Relaxed structures from a DFT study of the reaction H* + H* → H2(g) (recombinative desorption) at facing atoms of two dimer rows (Si-H and Ge-H) on otherwise clean Si(001)-2×1

They can include metastable forms and reference structures, such as a clean host or a free molecule. Learned potentials proposed many of the starting structures, and made any amorphous part.

A slab (GeH34Si111), relaxed in r2SCAN+rVV10 with the first 64 atoms held:
146
Lattice="15.3748 0 0 0 15.3748 0 0 0 22.5" pbc="T T F"
H 1.922 0.789 6
H 5.766 0.789 6
H 9.609 0.789 6
H 13.453 0.789 6
H 1.922 3.055 6
H 5.766 3.055 6
H 9.609 3.055 6
H 13.453 3.055 6
H 1.922 4.633 6
H 5.766 4.633 6
H 9.609 4.633 6
H 13.453 4.633 6
H 1.922 6.899 6
H 5.766 6.899 6
H 9.609 6.899 6
H 13.453 6.899 6
H 1.922 8.476 6
H 5.766 8.476 6
H 9.609 8.476 6
H 13.453 8.476 6
H 1.922 10.742 6
H 5.766 10.742 6
H 9.609 10.742 6
H 13.453 10.742 6
H 1.922 12.32 6
H 5.766 12.32 6
H 9.609 12.32 6
H 13.453 12.32 6
H 1.922 14.586 6
H 5.766 14.586 6
H 9.609 14.586 6
H 13.453 14.586 6
Si 1.922 1.922 6.968
Si 5.766 1.922 6.968
Si 9.609 1.922 6.968
Si 13.453 1.922 6.968
Si 1.922 5.766 6.968
Si 5.766 5.766 6.968
Si 9.609 5.766 6.968
Si 13.453 5.766 6.968
Si 1.922 9.609 6.968
Si 5.766 9.609 6.968
Si 9.609 9.609 6.968
Si 13.453 9.609 6.968
Si 1.922 13.453 6.968
Si 5.766 13.453 6.968
Si 9.609 13.453 6.968
Si 13.453 13.453 6.968
Si 0 1.922 8.327
Si 3.844 1.922 8.327
Si 7.687 1.922 8.327
Si 11.531 1.922 8.327
Si 0 5.766 8.327
Si 3.844 5.766 8.327
Si 7.687 5.766 8.327
Si 11.531 5.766 8.327
Si 0 9.609 8.327
Si 3.844 9.609 8.327
Si 7.687 9.609 8.327
Si 11.531 9.609 8.327
Si 0 13.453 8.327
Si 3.844 13.453 8.327
Si 7.687 13.453 8.327
Si 11.531 13.453 8.327
Si 3.915 0 9.679
Si 7.674 0 9.678
Si 11.59 0 9.68
Si 15.355 0 9.69
Si 3.867 3.848 9.693
Si 7.64 3.842 9.679
Si 11.537 3.841 9.682
Si 15.308 3.845 9.687
Si 3.915 7.687 9.68
Si 7.683 7.687 9.685
Si 11.584 7.687 9.679
Si 15.343 7.687 9.682
Si 3.867 11.527 9.693
Si 7.64 11.533 9.679
Si 11.537 11.534 9.682
Si 15.307 11.53 9.687
Si 1.961 0 10.936
Si 9.635 0 10.936
Si 1.946 7.688 10.92
Si 1.888 3.846 10.953
Si 9.583 3.854 10.958
Si 9.644 7.687 10.955
Si 1.888 11.528 10.953
Si 9.583 11.52 10.959
Si 5.8 0 11.135
Si 13.474 0 11.143
Si 5.756 3.84 11.133
Si 13.413 3.836 11.135
Si 5.801 7.687 11.137
Si 13.467 7.688 11.139
Si 5.756 11.535 11.133
Si 13.412 11.539 11.134
Si 1.927 1.92 12.278
Si 9.608 1.917 12.262
Si 1.921 5.791 12.27
Si 9.598 5.768 12.284
Si 1.921 9.584 12.271
Si 9.597 9.606 12.284
Si 1.927 13.455 12.278
Si 9.608 13.458 12.261
Si 5.788 1.92 12.542
Si 5.845 5.758 12.536
Si 13.398 5.757 12.535
Si 5.844 9.616 12.535
Si 13.398 9.619 12.534
Si 5.788 13.455 12.542
Si 13.427 1.92 12.553
Si 13.427 13.456 12.554
Si 3.799 5.766 13.735
Si 3.799 9.61 13.735
Si 3.765 1.794 13.803
Si 11.401 1.818 13.81
Si 0.091 2.011 13.796
Si 7.803 2.031 13.806
Si 0.053 5.637 13.772
Si 7.844 5.737 13.824
Si 11.402 5.895 13.828
Si 11.401 9.481 13.827
Si 7.843 9.637 13.824
Si 0.053 9.737 13.772
Si 7.803 13.343 13.806
Si 0.091 13.364 13.795
Si 3.765 13.582 13.802
Si 11.401 13.558 13.81
Si 1.003 0 14.544
Si 8.672 -0.001 14.54
Si 2.847 3.794 14.527
Si 10.523 3.861 14.526
Si 10.523 11.515 14.527
Si 2.847 11.582 14.527
Si 0.745 7.687 14.575
Ge 3.134 7.688 15.001
Si 8.454 7.687 15.015
Si 0.622 3.837 15.235
Si 8.305 3.864 15.229
Si 0.623 11.538 15.235
Si 8.304 11.51 15.228
Si 3.234 0 15.275
Si 10.893 0.001 15.269
Si 10.886 7.688 15.311
H 7.797 7.686 16.358
H 3.508 7.688 16.484

A slab (GeH34Si111), relaxed in r2SCAN+rVV10 with the first 64 atoms held:
146
Lattice="15.3748 0 0 0 15.3748 0 0 0 22.5" pbc="T T F"
H 1.922 0.789 6
H 5.766 0.789 6
H 9.609 0.789 6
H 13.453 0.789 6
H 1.922 3.055 6
H 5.766 3.055 6
H 9.609 3.055 6
H 13.453 3.055 6
H 1.922 4.633 6
H 5.766 4.633 6
H 9.609 4.633 6
H 13.453 4.633 6
H 1.922 6.899 6
H 5.766 6.899 6
H 9.609 6.899 6
H 13.453 6.899 6
H 1.922 8.476 6
H 5.766 8.476 6
H 9.609 8.476 6
H 13.453 8.476 6
H 1.922 10.742 6
H 5.766 10.742 6
H 9.609 10.742 6
H 13.453 10.742 6
H 1.922 12.32 6
H 5.766 12.32 6
H 9.609 12.32 6
H 13.453 12.32 6
H 1.922 14.586 6
H 5.766 14.586 6
H 9.609 14.586 6
H 13.453 14.586 6
Si 1.922 1.922 6.968
Si 5.766 1.922 6.968
Si 9.609 1.922 6.968
Si 13.453 1.922 6.968
Si 1.922 5.766 6.968
Si 5.766 5.766 6.968
Si 9.609 5.766 6.968
Si 13.453 5.766 6.968
Si 1.922 9.609 6.968
Si 5.766 9.609 6.968
Si 9.609 9.609 6.968
Si 13.453 9.609 6.968
Si 1.922 13.453 6.968
Si 5.766 13.453 6.968
Si 9.609 13.453 6.968
Si 13.453 13.453 6.968
Si 0 1.922 8.327
Si 3.844 1.922 8.327
Si 7.687 1.922 8.327
Si 11.531 1.922 8.327
Si 0 5.766 8.327
Si 3.844 5.766 8.327
Si 7.687 5.766 8.327
Si 11.531 5.766 8.327
Si 0 9.609 8.327
Si 3.844 9.609 8.327
Si 7.687 9.609 8.327
Si 11.531 9.609 8.327
Si 0 13.453 8.327
Si 3.844 13.453 8.327
Si 7.687 13.453 8.327
Si 11.531 13.453 8.327
Si 3.86 0 9.68
Si 7.618 0 9.681
Si 11.551 0 9.688
Si 15.317 0 9.677
Si 3.89 3.842 9.682
Si 7.662 3.847 9.693
Si 11.597 3.846 9.686
Si 15.37 3.841 9.681
Si 3.848 7.687 9.686
Si 7.612 7.687 9.68
Si 11.564 7.687 9.68
Si 15.325 7.688 9.68
Si 3.89 11.533 9.682
Si 7.663 11.527 9.693
Si 11.597 11.529 9.686
Si 15.37 11.533 9.681
Si 1.895 0 10.934
Si 9.573 0 10.937
Si 9.583 7.687 10.913
Si 9.641 3.845 10.952
Si 1.946 3.857 10.962
Si 1.89 7.687 10.96
Si 1.946 11.519 10.962
Si 9.641 11.529 10.952
Si 5.735 0 11.14
Si 13.433 0 11.138
Si 5.776 3.838 11.137
Si 13.493 3.838 11.128
Si 5.727 7.687 11.14
Si 13.44 7.687 11.135
Si 5.776 11.537 11.136
Si 13.493 11.537 11.129
Si 1.917 1.916 12.26
Si 9.607 1.92 12.277
Si 1.933 5.769 12.291
Si 9.609 5.793 12.267
Si 1.934 9.606 12.29
Si 9.61 9.581 12.268
Si 1.918 13.459 12.261
Si 9.606 13.454 12.278
Si 13.481 1.921 12.543
Si 5.691 5.757 12.538
Si 13.511 5.756 12.528
Si 5.691 9.618 12.538
Si 13.51 9.618 12.529
Si 5.746 13.457 12.55
Si 13.481 13.453 12.543
Si 5.746 1.917 12.551
Si 7.736 5.786 13.744
Si 7.735 9.587 13.744
Si 0.123 1.818 13.807
Si 7.777 1.797 13.808
Si 3.722 2.022 13.805
Si 11.448 2.018 13.786
Si 11.482 5.643 13.765
Si 3.693 5.713 13.824
Si 0.123 5.897 13.831
Si 0.125 9.477 13.83
Si 3.692 9.663 13.824
Si 11.483 9.734 13.767
Si 3.723 13.354 13.806
Si 11.447 13.359 13.786
Si 0.122 13.556 13.808
Si 7.776 13.575 13.808
Si 2.832 0.001 14.537
Si 10.557 0.002 14.54
Si 8.693 3.807 14.529
Si 1.001 3.859 14.524
Si 1.001 11.515 14.524
Si 8.692 11.565 14.529
Si 10.759 7.689 14.551
Si 8.408 7.686 14.96
Ge 3.08 7.688 15.053
Si 10.921 3.843 15.227
Si 3.218 3.851 15.226
Si 3.219 11.525 15.227
Si 10.919 11.535 15.227
Si 0.611 0 15.274
Si 8.332 -0.001 15.271
Si 0.594 7.687 15.336
H 3.757 7.689 16.437
H 8.055 7.686 16.406

A slab (GeH34Si111), relaxed in r2SCAN+rVV10 with the first 64 atoms held:
146
Lattice="15.3748 0 0 0 15.3748 0 0 0 25" pbc="T T F"
H 1.922 0.789 6
H 5.766 0.789 6
H 9.609 0.789 6
H 13.453 0.789 6
H 1.922 3.055 6
H 5.766 3.055 6
H 9.609 3.055 6
H 13.453 3.055 6
H 1.922 4.633 6
H 5.766 4.633 6
H 9.609 4.633 6
H 13.453 4.633 6
H 1.922 6.899 6
H 5.766 6.899 6
H 9.609 6.899 6
H 13.453 6.899 6
H 1.922 8.476 6
H 5.766 8.476 6
H 9.609 8.476 6
H 13.453 8.476 6
H 1.922 10.742 6
H 5.766 10.742 6
H 9.609 10.742 6
H 13.453 10.742 6
H 1.922 12.32 6
H 5.766 12.32 6
H 9.609 12.32 6
H 13.453 12.32 6
H 1.922 14.586 6
H 5.766 14.586 6
H 9.609 14.586 6
H 13.453 14.586 6
Si 1.922 1.922 6.968
Si 5.766 1.922 6.968
Si 9.609 1.922 6.968
Si 13.453 1.922 6.968
Si 1.922 5.766 6.968
Si 5.766 5.766 6.968
Si 9.609 5.766 6.968
Si 13.453 5.766 6.968
Si 1.922 9.609 6.968
Si 5.766 9.609 6.968
Si 9.609 9.609 6.968
Si 13.453 9.609 6.968
Si 1.922 13.453 6.968
Si 5.766 13.453 6.968
Si 9.609 13.453 6.968
Si 13.453 13.453 6.968
Si 0 1.922 8.327
Si 3.844 1.922 8.327
Si 7.687 1.922 8.327
Si 11.531 1.922 8.327
Si 0 5.766 8.327
Si 3.844 5.766 8.327
Si 7.687 5.766 8.327
Si 11.531 5.766 8.327
Si 0 9.609 8.327
Si 3.844 9.609 8.327
Si 7.687 9.609 8.327
Si 11.531 9.609 8.327
Si 0 13.453 8.327
Si 3.844 13.453 8.327
Si 7.687 13.453 8.327
Si 11.531 13.453 8.327
Si 3.858 0 9.679
Si 7.618 0 9.68
Si 11.551 0 9.689
Si 15.316 0 9.678
Si 3.89 3.842 9.682
Si 7.663 3.848 9.692
Si 11.598 3.846 9.687
Si 15.369 3.841 9.682
Si 3.848 7.687 9.685
Si 7.612 7.687 9.68
Si 11.564 7.687 9.681
Si 15.325 7.687 9.68
Si 3.89 11.532 9.681
Si 7.664 11.527 9.692
Si 11.597 11.529 9.687
Si 15.369 11.534 9.682
Si 1.895 0 10.936
Si 9.572 0 10.936
Si 9.583 7.687 10.913
Si 9.641 3.845 10.952
Si 1.946 3.856 10.962
Si 1.891 7.688 10.959
Si 1.946 11.519 10.962
Si 9.642 11.529 10.953
Si 5.734 0 11.137
Si 13.432 0 11.14
Si 5.776 3.84 11.134
Si 13.493 3.837 11.131
Si 5.727 7.687 11.139
Si 13.441 7.687 11.137
Si 5.776 11.535 11.134
Si 13.492 11.538 11.131
Si 1.919 1.916 12.261
Si 9.605 1.92 12.277
Si 1.935 5.769 12.29
Si 9.61 5.793 12.268
Si 1.936 9.606 12.29
Si 9.61 9.58 12.269
Si 1.919 13.459 12.262
Si 9.605 13.454 12.278
Si 5.745 1.919 12.545
Si 13.48 1.92 12.548
Si 5.691 5.757 12.536
Si 13.512 5.756 12.53
Si 5.691 9.618 12.536
Si 13.511 9.618 12.531
Si 5.745 13.456 12.545
Si 13.48 13.454 12.548
Si 7.735 5.787 13.743
Si 7.734 9.586 13.744
Si 0.126 1.817 13.81
Si 7.772 1.8 13.804
Si 3.725 2.025 13.804
Si 11.444 2.014 13.79
Si 11.482 5.642 13.767
Si 3.694 5.713 13.823
Si 0.126 5.897 13.832
Si 0.127 9.477 13.831
Si 3.694 9.663 13.823
Si 11.482 9.736 13.769
Si 3.726 13.351 13.804
Si 11.444 13.363 13.79
Si 0.125 13.556 13.81
Si 7.771 13.573 13.804
Si 2.846 0 14.538
Si 10.54 0.001 14.542
Si 8.688 3.808 14.528
Si 1.005 3.86 14.524
Si 1.005 11.513 14.524
Si 8.687 11.566 14.529
Si 10.759 7.689 14.551
Si 8.408 7.687 14.961
Ge 3.084 7.688 15.052
Si 10.914 3.842 15.227
Si 3.224 3.852 15.228
Si 3.223 11.524 15.229
Si 10.913 11.536 15.228
Si 0.625 -0.001 15.272
Si 8.312 -0.001 15.27
Si 0.597 7.686 15.34
H 3.764 7.688 16.435
H 8.056 7.686 16.407

A slab (GeH32Si111), relaxed in r2SCAN+rVV10 with the first 64 atoms held:
144
Lattice="15.3748 0 0 0 15.3748 0 0 0 25" pbc="T T F"
H 1.922 0.789 6
H 5.766 0.789 6
H 9.609 0.789 6
H 13.453 0.789 6
H 1.922 3.055 6
H 5.766 3.055 6
H 9.609 3.055 6
H 13.453 3.055 6
H 1.922 4.633 6
H 5.766 4.633 6
H 9.609 4.633 6
H 13.453 4.633 6
H 1.922 6.899 6
H 5.766 6.899 6
H 9.609 6.899 6
H 13.453 6.899 6
H 1.922 8.476 6
H 5.766 8.476 6
H 9.609 8.476 6
H 13.453 8.476 6
H 1.922 10.742 6
H 5.766 10.742 6
H 9.609 10.742 6
H 13.453 10.742 6
H 1.922 12.32 6
H 5.766 12.32 6
H 9.609 12.32 6
H 13.453 12.32 6
H 1.922 14.586 6
H 5.766 14.586 6
H 9.609 14.586 6
H 13.453 14.586 6
Si 1.922 1.922 6.968
Si 5.766 1.922 6.968
Si 9.609 1.922 6.968
Si 13.453 1.922 6.968
Si 1.922 5.766 6.968
Si 5.766 5.766 6.968
Si 9.609 5.766 6.968
Si 13.453 5.766 6.968
Si 1.922 9.609 6.968
Si 5.766 9.609 6.968
Si 9.609 9.609 6.968
Si 13.453 9.609 6.968
Si 1.922 13.453 6.968
Si 5.766 13.453 6.968
Si 9.609 13.453 6.968
Si 13.453 13.453 6.968
Si 0 1.922 8.327
Si 3.844 1.922 8.327
Si 7.687 1.922 8.327
Si 11.531 1.922 8.327
Si 0 5.766 8.327
Si 3.844 5.766 8.327
Si 7.687 5.766 8.327
Si 11.531 5.766 8.327
Si 0 9.609 8.327
Si 3.844 9.609 8.327
Si 7.687 9.609 8.327
Si 11.531 9.609 8.327
Si 0 13.453 8.327
Si 3.844 13.453 8.327
Si 7.687 13.453 8.327
Si 11.531 13.453 8.327
Si 3.859 0 9.687
Si 7.625 0 9.68
Si 11.547 0 9.689
Si 15.311 0 9.682
Si 3.897 3.842 9.681
Si 7.669 3.84 9.679
Si 11.586 3.841 9.681
Si 15.354 3.841 9.682
Si 3.867 7.687 9.688
Si 7.637 7.687 9.69
Si 11.555 7.687 9.687
Si 15.325 7.687 9.691
Si 3.897 11.532 9.681
Si 7.669 11.534 9.679
Si 11.586 11.534 9.681
Si 15.354 11.534 9.682
Si 1.888 0 10.944
Si 9.576 0 10.943
Si 1.941 3.844 10.945
Si 9.63 3.841 10.941
Si 1.941 11.531 10.944
Si 9.63 11.534 10.941
Si 1.907 7.687 10.958
Si 9.594 7.687 10.956
Si 5.741 0 11.138
Si 13.428 0 11.144
Si 5.79 3.835 11.127
Si 13.475 3.832 11.133
Si 5.747 7.687 11.146
Si 13.435 7.687 11.146
Si 5.791 11.54 11.127
Si 13.475 11.542 11.133
Si 1.926 1.921 12.27
Si 9.611 1.921 12.269
Si 1.955 5.763 12.277
Si 9.644 5.76 12.27
Si 1.955 9.612 12.276
Si 9.644 9.615 12.27
Si 1.926 13.454 12.27
Si 9.612 13.454 12.27
Si 5.773 1.92 12.545
Si 5.75 5.747 12.537
Si 13.435 5.748 12.539
Si 5.75 9.627 12.537
Si 13.435 9.626 12.539
Si 5.773 13.454 12.545
Si 13.458 1.919 12.555
Si 13.458 13.456 12.555
Si 0.113 1.802 13.814
Si 7.795 1.802 13.808
Si 3.749 2.02 13.797
Si 11.427 2.019 13.805
Si 3.739 5.637 13.8
Si 11.421 5.656 13.805
Si 0.094 5.778 13.768
Si 7.785 5.776 13.761
Si 0.094 9.596 13.768
Si 7.785 9.598 13.761
Si 3.738 9.738 13.8
Si 11.421 9.719 13.805
Si 3.75 13.355 13.797
Si 11.428 13.356 13.806
Si 0.113 13.571 13.814
Si 7.795 13.572 13.809
Si 2.869 0 14.531
Si 10.527 0 14.534
Si 1.048 3.799 14.544
Si 8.728 3.796 14.546
Si 1.049 11.574 14.544
Si 8.726 11.577 14.546
Si 10.83 7.688 14.81
Si 0.822 7.687 14.9
Ge 3.198 7.688 14.911
Si 8.523 7.687 14.888
Si 0.649 -0.001 15.272
Si 8.305 0 15.275
Si 3.264 3.825 15.263
Si 10.942 3.833 15.266
Si 3.266 11.55 15.264
Si 10.94 11.542 15.266

A slab (GeH32Si111), relaxed in r2SCAN+rVV10 with the first 64 atoms held:
144
Lattice="15.3748 0 0 0 15.3748 0 0 0 25" pbc="T T F"
H 1.922 0.789 6
H 5.766 0.789 6
H 9.609 0.789 6
H 13.453 0.789 6
H 1.922 3.055 6
H 5.766 3.055 6
H 9.609 3.055 6
H 13.453 3.055 6
H 1.922 4.633 6
H 5.766 4.633 6
H 9.609 4.633 6
H 13.453 4.633 6
H 1.922 6.899 6
H 5.766 6.899 6
H 9.609 6.899 6
H 13.453 6.899 6
H 1.922 8.476 6
H 5.766 8.476 6
H 9.609 8.476 6
H 13.453 8.476 6
H 1.922 10.742 6
H 5.766 10.742 6
H 9.609 10.742 6
H 13.453 10.742 6
H 1.922 12.32 6
H 5.766 12.32 6
H 9.609 12.32 6
H 13.453 12.32 6
H 1.922 14.586 6
H 5.766 14.586 6
H 9.609 14.586 6
H 13.453 14.586 6
Si 1.922 1.922 6.968
Si 5.766 1.922 6.968
Si 9.609 1.922 6.968
Si 13.453 1.922 6.968
Si 1.922 5.766 6.968
Si 5.766 5.766 6.968
Si 9.609 5.766 6.968
Si 13.453 5.766 6.968
Si 1.922 9.609 6.968
Si 5.766 9.609 6.968
Si 9.609 9.609 6.968
Si 13.453 9.609 6.968
Si 1.922 13.453 6.968
Si 5.766 13.453 6.968
Si 9.609 13.453 6.968
Si 13.453 13.453 6.968
Si 0 1.922 8.327
Si 3.844 1.922 8.327
Si 7.687 1.922 8.327
Si 11.531 1.922 8.327
Si 0 5.766 8.327
Si 3.844 5.766 8.327
Si 7.687 5.766 8.327
Si 11.531 5.766 8.327
Si 0 9.609 8.327
Si 3.844 9.609 8.327
Si 7.687 9.609 8.327
Si 11.531 9.609 8.327
Si 0 13.453 8.327
Si 3.844 13.453 8.327
Si 7.687 13.453 8.327
Si 11.531 13.453 8.327
Si 3.91 0 9.681
Si 7.673 0 9.685
Si 11.597 0 9.681
Si 15.36 0 9.685
Si 3.857 3.845 9.689
Si 7.623 3.843 9.68
Si 11.546 3.843 9.684
Si 15.313 3.845 9.684
Si 3.91 7.687 9.681
Si 7.671 7.687 9.685
Si 11.594 7.687 9.679
Si 15.359 7.688 9.684
Si 3.857 11.53 9.689
Si 7.622 11.532 9.68
Si 11.546 11.531 9.684
Si 15.312 11.53 9.684
Si 1.956 0.002 10.938
Si 9.643 -0.001 10.94
Si 9.576 3.842 10.939
Si 1.955 7.689 10.937
Si 9.641 7.686 10.939
Si 9.576 11.53 10.939
Si 1.889 3.854 10.952
Si 1.888 11.524 10.952
Si 5.796 0 11.141
Si 13.483 0 11.141
Si 5.739 3.842 11.139
Si 13.423 3.841 11.138
Si 5.795 7.687 11.143
Si 13.479 7.688 11.137
Si 5.738 11.532 11.139
Si 13.423 11.533 11.139
Si 1.924 1.923 12.269
Si 9.61 1.921 12.268
Si 1.928 5.781 12.281
Si 9.609 5.764 12.265
Si 1.928 9.597 12.281
Si 9.608 9.608 12.265
Si 1.924 13.455 12.269
Si 9.609 13.452 12.266
Si 5.767 1.922 12.55
Si 13.453 1.921 12.549
Si 5.766 5.762 12.548
Si 13.447 5.765 12.542
Si 5.766 9.613 12.546
Si 13.447 9.61 12.542
Si 5.766 13.453 12.55
Si 13.453 13.453 12.55
Si 3.741 1.812 13.805
Si 11.426 1.815 13.802
Si 0.106 2.026 13.801
Si 7.794 2.029 13.804
Si 0.093 5.666 13.801
Si 7.794 5.657 13.801
Si 3.749 5.869 13.811
Si 11.424 5.873 13.8
Si 3.749 9.505 13.811
Si 11.423 9.504 13.8
Si 0.093 9.704 13.8
Si 7.793 9.716 13.801
Si 0.106 13.344 13.803
Si 7.794 13.346 13.801
Si 3.74 13.564 13.805
Si 11.425 13.561 13.802
Si 8.681 0 14.535
Si 2.856 3.844 14.521
Si 10.541 3.844 14.536
Si 8.68 7.687 14.534
Si 2.858 11.531 14.522
Si 10.537 11.533 14.533
Si 0.991 15.372 14.539
Si 0.961 7.685 14.561
Si 3.215 0 15.265
Si 10.904 0.001 15.262
Si 0.632 3.847 15.251
Si 8.317 3.844 15.262
Si 10.906 7.688 15.26
Si 0.635 11.523 15.252
Si 8.314 11.531 15.261
Ge 3.259 7.687 15.408

A slab (GeH32Si111), relaxed in r2SCAN+rVV10 with the first 64 atoms held:
144
Lattice="15.3748 0 0 0 15.3748 0 0 0 25" pbc="T T F"
H 1.922 0.789 6
H 5.766 0.789 6
H 9.609 0.789 6
H 13.453 0.789 6
H 1.922 3.055 6
H 5.766 3.055 6
H 9.609 3.055 6
H 13.453 3.055 6
H 1.922 4.633 6
H 5.766 4.633 6
H 9.609 4.633 6
H 13.453 4.633 6
H 1.922 6.899 6
H 5.766 6.899 6
H 9.609 6.899 6
H 13.453 6.899 6
H 1.922 8.476 6
H 5.766 8.476 6
H 9.609 8.476 6
H 13.453 8.476 6
H 1.922 10.742 6
H 5.766 10.742 6
H 9.609 10.742 6
H 13.453 10.742 6
H 1.922 12.32 6
H 5.766 12.32 6
H 9.609 12.32 6
H 13.453 12.32 6
H 1.922 14.586 6
H 5.766 14.586 6
H 9.609 14.586 6
H 13.453 14.586 6
Si 1.922 1.922 6.968
Si 5.766 1.922 6.968
Si 9.609 1.922 6.968
Si 13.453 1.922 6.968
Si 1.922 5.766 6.968
Si 5.766 5.766 6.968
Si 9.609 5.766 6.968
Si 13.453 5.766 6.968
Si 1.922 9.609 6.968
Si 5.766 9.609 6.968
Si 9.609 9.609 6.968
Si 13.453 9.609 6.968
Si 1.922 13.453 6.968
Si 5.766 13.453 6.968
Si 9.609 13.453 6.968
Si 13.453 13.453 6.968
Si 0 1.922 8.327
Si 3.844 1.922 8.327
Si 7.687 1.922 8.327
Si 11.531 1.922 8.327
Si 0 5.766 8.327
Si 3.844 5.766 8.327
Si 7.687 5.766 8.327
Si 11.531 5.766 8.327
Si 0 9.609 8.327
Si 3.844 9.609 8.327
Si 7.687 9.609 8.327
Si 11.531 9.609 8.327
Si 0 13.453 8.327
Si 3.844 13.453 8.327
Si 7.687 13.453 8.327
Si 11.531 13.453 8.327
Si 3.86 0 9.685
Si 7.623 0 9.681
Si 11.547 0 9.685
Si 15.309 0 9.681
Si 3.907 3.844 9.683
Si 7.673 3.843 9.684
Si 11.596 3.843 9.681
Si 15.359 3.844 9.685
Si 3.859 7.687 9.686
Si 7.621 7.687 9.683
Si 11.547 7.687 9.686
Si 15.311 7.687 9.684
Si 3.907 11.531 9.683
Si 7.673 11.532 9.684
Si 11.596 11.531 9.681
Si 15.358 11.531 9.686
Si 1.889 0.001 10.938
Si 1.952 3.847 10.943
Si 9.643 3.843 10.939
Si 1.891 7.688 10.945
Si 9.576 7.686 10.94
Si 1.953 11.532 10.943
Si 9.643 11.53 10.94
Si 9.577 15.372 10.94
Si 5.737 0 11.14
Si 13.424 -0.001 11.142
Si 5.796 3.842 11.139
Si 13.481 3.843 11.14
Si 5.735 7.687 11.144
Si 13.424 7.687 11.143
Si 5.796 11.533 11.139
Si 13.481 11.532 11.141
Si 1.921 1.922 12.265
Si 9.61 1.92 12.265
Si 1.919 5.768 12.275
Si 9.609 5.764 12.268
Si 1.919 9.61 12.273
Si 9.609 9.608 12.266
Si 1.921 13.456 12.267
Si 9.609 13.451 12.268
Si 5.767 1.921 12.548
Si 13.453 1.921 12.55
Si 5.768 5.761 12.55
Si 13.453 5.763 12.549
Si 5.769 9.614 12.549
Si 13.452 9.612 12.55
Si 5.767 13.454 12.548
Si 13.452 13.453 12.55
Si 0.106 1.814 13.802
Si 7.795 1.816 13.8
Si 3.738 2.023 13.798
Si 11.425 2.029 13.801
Si 3.741 5.625 13.795
Si 11.426 5.658 13.803
Si 0.099 5.876 13.81
Si 7.794 5.873 13.805
Si 0.1 9.497 13.809
Si 7.795 9.504 13.802
Si 3.74 9.748 13.792
Si 11.424 9.717 13.802
Si 11.425 13.345 13.804
Si 3.74 13.351 13.8
Si 0.106 13.558 13.802
Si 7.793 13.562 13.804
Si 2.85 -0.001 14.532
Si 10.536 0 14.533
Si 0.989 3.845 14.534
Si 8.682 3.845 14.535
Si 10.536 7.688 14.533
Si 0.993 11.528 14.532
Si 8.678 11.533 14.537
Ge 2.872 7.687 14.617
Si 0.628 -0.001 15.262
Si 8.314 0.003 15.262
Si 3.213 3.828 15.259
Si 10.906 3.843 15.262
Si 0.564 7.687 15.298
Si 8.313 7.689 15.264
Si 3.217 11.544 15.259
Si 10.902 11.531 15.263
